Relaxed crystal structures

Nb2V2O5 (C2/m), relaxed in r2SCAN+U:
{"group": "C2/m", "cell": {"a": 5.086, "b": 8.806, "c": 13.532, "beta": 98.18}, "sites": [["V", "4g", 0, 0.3333, 0], ["V", "8j", 0.152, 0.3432, 0.4139], ["Nb", "4i", 0.4066, 0, 0.2053], ["Nb", "8j", 0.4134, 0.3357, 0.2048], ["O", "4i", 0.6922, 0, 0.1031], ["O", "8j", 0.7122, 0.3272, 0.1031], ["O", "4i", 0.7774, 0, 0.3008], ["O", "8j", 0.7824, 0.3285, 0.3011], ["O", "2d", 0, 0.5, 0.5], ["O", "4h", 0, 0.1892, 0.5]]}

Nb2V2O5 (C2/m), relaxed in r2SCAN+U:
{"group": "C2/m", "cell": {"a": 10.156, "b": 5.884, "c": 13.56, "beta": 96.83}, "sites": [["V", "4e", 0.25, 0.25, 0], ["V", "4i", 0.567, 0, 0.4073], ["V", "8j", 0.326, 0.2629, 0.4136], ["Nb", "4i", 0.2034, 0, 0.2055], ["Nb", "4i", 0.7041, 0, 0.2016], ["Nb", "8j", 0.4562, 0.2512, 0.1999], ["O", "4i", 0.8503, 0, 0.1009], ["O", "4i", 0.3486, 0, 0.1026], ["O", "8j", 0.1114, 0.2477, 0.1076], ["O", "4i", 0.8851, 0, 0.2976], ["O", "4i", 0.3874, 0, 0.3011], ["O", "8j", 0.1378, 0.2556, 0.2989], ["O", "4i", 0.258, 0, 0.4993], ["O", "4h", 0, 0.2699, 0.5]]}

Nb3V3O8 (P21/m), relaxed in r2SCAN+U:
{"group": "P2_1/m", "cell": {"a": 4.98, "b": 5.785, "c": 10.875, "beta": 89.61}, "sites": [["V", "2e", 0.0015, 0.25, 0.0004], ["V", "2d", 0.5, 0, 0.5], ["V", "2e", 0.6447, 0.25, 0.2438], ["Nb", "2e", 0.6491, 0.75, 0.2423], ["Nb", "4f", 0.1445, 0.0027, 0.2565], ["O", "2e", 0.3056, 0.25, 0.138], ["O", "2e", 0.3024, 0.75, 0.1354], ["O", "4f", 0.7955, 0.0047, 0.3607], ["O", "2e", 0.3326, 0.25, 0.3736], ["O", "2e", 0.3279, 0.75, 0.3749], ["O", "4f", 0.8286, 0.0046, 0.1268]]}

Nb3V3O8 (P21/m), relaxed in r2SCANh:
{"group": "P2_1/m", "cell": {"a": 4.964, "b": 5.759, "c": 10.832, "beta": 89.61}, "sites": [["V", "2e", 0.0017, 0.25, 0.0004], ["V", "2d", 0.5, 0, 0.5], ["V", "2e", 0.6446, 0.25, 0.2438], ["Nb", "2e", 0.6488, 0.75, 0.2423], ["Nb", "4f", 0.1443, 0.0028, 0.2565], ["O", "2e", 0.3059, 0.25, 0.1379], ["O", "2e", 0.302, 0.75, 0.1352], ["O", "4f", 0.7952, 0.005, 0.3607], ["O", "2e", 0.3329, 0.25, 0.3735], ["O", "2e", 0.3276, 0.75, 0.3749], ["O", "4f", 0.8281, 0.0049, 0.1268]]}

Nb3V3O8 (Cm), relaxed in r2SCAN+U:
{"group": "Cm", "cell": {"a": 10.302, "b": 5.936, "c": 6.276, "beta": 125.38}, "sites": [["Nb", "2a", 0.5143, 0, 0], ["Nb", "4b", 0.7403, 0.22, -0.0054], ["V", "2a", 0.4973, 0, 0.4877], ["V", "4b", 0.2401, 0.2378, 0.4913], ["O", "2a", 0.7647, 0, 0.293], ["O", "2a", 0.2512, 0, 0.2389], ["O", "4b", 0.4888, 0.2309, 0.2276], ["O", "2a", 0.2549, 0, 0.764], ["O", "2a", 0.7453, 0, 0.7356], ["O", "4b", 0.4916, 0.2314, 0.7383]]}

Nb3V3O8 (P-1), relaxed in r2SCAN+U:
{"group": "P-1", "cell": {"a": 4.998, "b": 5.745, "c": 10.874, "alpha": 89.68, "beta": 89.95, "gamma": 89.98}, "sites": [["V", "2i", 0.2543, 0.1377, -0.0005], ["V", "2i", 0.2536, 0.6444, 0.4995], ["V", "2i", 0.4219, 0.8753, 0.2523], ["Nb", "2i", 0.4251, 0.3748, 0.2469], ["Nb", "2i", 0.921, 0.1224, 0.2533], ["Nb", "2i", 0.9208, 0.6274, 0.2465], ["O", "2i", 0.0866, 0.8855, 0.1278], ["O", "2i", 0.0903, 0.3678, 0.132], ["O", "2i", 0.5815, 0.1115, 0.1303], ["O", "2i", 0.5854, 0.6391, 0.1355], ["O", "2i", 0.0992, 0.8672, 0.3643], ["O", "2i", 0.0855, 0.3838, 0.3732], ["O", "2i", 0.5873, 0.1273, 0.3649], ["O", "2i", 0.5828, 0.6179, 0.3705]]}

Nb3V3O8 (P21), relaxed in r2SCAN+U:
{"group": "P2_1", "cell": {"a": 5.803, "b": 5.008, "c": 10.848, "beta": 90.09}, "sites": [["Nb", "2a", 0.125, 0, 0.0066], ["Nb", "2a", 0.1269, 0.2951, 0.4926], ["Nb", "2a", 0.3749, 0.4998, 0.9931], ["V", "2a", 0.1283, 0.6471, 0.2529], ["V", "2a", 0.3721, 0.7813, 0.5072], ["V", "2a", 0.3773, 0.1448, 0.7458], ["O", "2a", 0.1245, 0.316, 0.8731], ["O", "2a", 0.1255, 0.3463, 0.1154], ["O", "2a", 0.1247, 0.9764, 0.6219], ["O", "2a", 0.1272, 0.9482, 0.3902], ["O", "2a", 0.3749, 0.8461, 0.8848], ["O", "2a", 0.3755, 0.8162, 0.1264], ["O", "2a", 0.3786, 0.4744, 0.3791], ["O", "2a", 0.3801, 0.4388, 0.6075]]}
